Relaxed crystal structures

Rb2SrCd2O4 (C2/m), relaxed in r2SCAN:
{"group": "C2/m", "cell": {"a": 13.118, "b": 3.797, "c": 9.303, "beta": 129.26}, "sites": [["Rb", "4i", 0.1758, 0, 0.7822], ["Sr", "2a", 0, 0, 0], ["Cd", "4i", 0.3697, 0, 0.6289], ["O", "4i", 0.2184, 0, 0.3334], ["O", "4i", 0.4387, 0, 0.1179]]}

Rb2Cd3O4 (C2/c), relaxed in r2SCAN:
{"group": "C2/c", "cell": {"a": 15.853, "b": 6.904, "c": 6.404, "beta": 104.83}, "sites": [["Rb", "8f", 0.1176, 0.3898, 0.4753], ["Cd", "4e", 0, -0.0263, 0.25], ["Cd", "8f", 0.1867, 0.1149, 0.0817], ["O", "8f", 0.2285, 0.1364, 0.7792], ["O", "8f", 0.0504, 0.195, 0.0497]]}

Rb4Cd5O7 (C2/c), relaxed in r2SCAN:
{"group": "C2/c", "cell": {"a": 28.649, "b": 6.881, "c": 6.522, "beta": 108.88}, "sites": [["Rb", "8f", 0.0657, 0.3916, 0.491], ["Rb", "8f", 0.2071, 0.1076, 0.5779], ["Cd", "4e", 0, -0.0271, 0.25], ["Cd", "8f", 0.1041, 0.1235, 0.1101], ["Cd", "8f", 0.1783, 0.3756, 0.9566], ["O", "8f", 0.1246, 0.1329, 0.8119], ["O", "8f", 0.027, 0.1971, 0.0562], ["O", "8f", 0.1556, 0.3712, 0.2504], ["O", "4c", 0.25, 0.25, 0]]}

Rb4SrCd4O7 (C2/c), relaxed in r2SCAN:
{"group": "C2/c", "cell": {"a": 28.086, "b": 6.714, "c": 7.08, "beta": 111.63}, "sites": [["Rb", "8f", 0.0644, 0.404, 0.4874], ["Rb", "8f", 0.2138, 0.1076, 0.6028], ["Sr", "4e", 0, -0.0473, 0.25], ["Cd", "8f", 0.1075, 0.1309, 0.1531], ["Cd", "8f", 0.175, 0.369, 0.9518], ["O", "8f", 0.1142, 0.1322, 0.8444], ["O", "8f", 0.0291, 0.2208, 0.077], ["O", "8f", 0.1662, 0.3706, 0.2561], ["O", "4c", 0.25, 0.25, 0]]}

Rb6Cd8O11 (P21/c), relaxed in r2SCAN:
{"group": "P2_1/c", "cell": {"a": 21.22, "b": 6.894, "c": 6.473, "beta": 90.46}, "sites": [["Rb", "4e", 0.2636, 0.6409, 0.2463], ["Rb", "4e", 0.4447, 0.3578, 0.1355], ["Rb", "4e", 0.0951, 0.8595, 0.4447], ["Cd", "4e", 0.1799, 0.2231, 0.0952], ["Cd", "4e", 0.313, 0.3738, 0.81], ["Cd", "4e", 0.4084, 0.6257, 0.555], ["Cd", "4e", 0.0455, 0.1351, 0.8782], ["O", "4e", 0.34, 0.3832, 0.4818], ["O", "4e", 0.2147, 0.448, 0.8643], ["O", "4e", 0.3784, 0.6215, 0.8816], ["O", "4e", 0.0162, 0.1142, 0.2042], ["O", "4e", 0.1441, 0.0561, 0.8266], ["O", "2b", 0.5, 0, 0]]}

Rb6Cd8O11 (C2/c), relaxed in r2SCAN:
{"group": "C2/c", "cell": {"a": 42.905, "b": 6.728, "c": 6.986, "beta": 103.39}, "sites": [["Rb", "8f", 0.0876, 0.5967, 0.347], ["Rb", "8f", 0.1356, 0.8883, 0.1025], ["Rb", "8f", 0.2255, 0.6084, 0.1174], ["Cd", "8f", 0.0218, 0.6646, 0.9593], ["Cd", "8f", 0.0644, 0.8769, 0.7061], ["Cd", "8f", 0.158, 0.6323, 0.7222], ["Cd", "8f", 0.2034, 0.8694, 0.4983], ["O", "8f", 0.0295, 0.6201, 0.6376], ["O", "8f", 0.0615, 0.8608, 0.0238], ["O", "8f", 0.1113, 0.7537, 0.7168], ["O", "8f", 0.1664, 0.6244, 0.4188], ["O", "8f", 0.1951, 0.8738, 0.8021], ["O", "4c", 0.25, 0.25, 0]]}

CdO (P42/mnm), relaxed in r2SCAN:
{"group": "P4_2/mnm", "cell": {"a": 6.09, "c": 3.662}, "sites": [["Cd", "4f", 0.1868, 0.1868, 0], ["O", "4g", 0.1794, 0.8206, 0]]}

Rb6Cd8O11 (C2/c), relaxed in r2SCAN:
{"group": "C2/c", "cell": {"a": 43.275, "b": 6.863, "c": 6.47, "beta": 98.97}, "sites": [["Rb", "8f", 0.3821, 0.8879, 0.3809], ["Rb", "8f", 0.4673, 0.6281, 0.3588], ["Rb", "8f", 0.2978, 0.1068, 0.4913], ["Cd", "8f", 0.3392, 0.4737, 0.1817], ["Cd", "8f", 0.4057, 0.6273, 0.9599], ["Cd", "8f", 0.4559, 0.8752, 0.7706], ["Cd", "8f", 0.2726, 0.3857, 0.8997], ["O", "8f", 0.421, 0.6277, 0.6508], ["O", "8f", 0.3569, 0.6975, 0.9675], ["O", "8f", 0.4369, 0.8836, 0.0672], ["O", "8f", 0.2586, 0.3617, 0.2126], ["O", "8f", 0.3215, 0.3056, 0.8956], ["O", "4e", 0, 0.7649, 0.25]]}
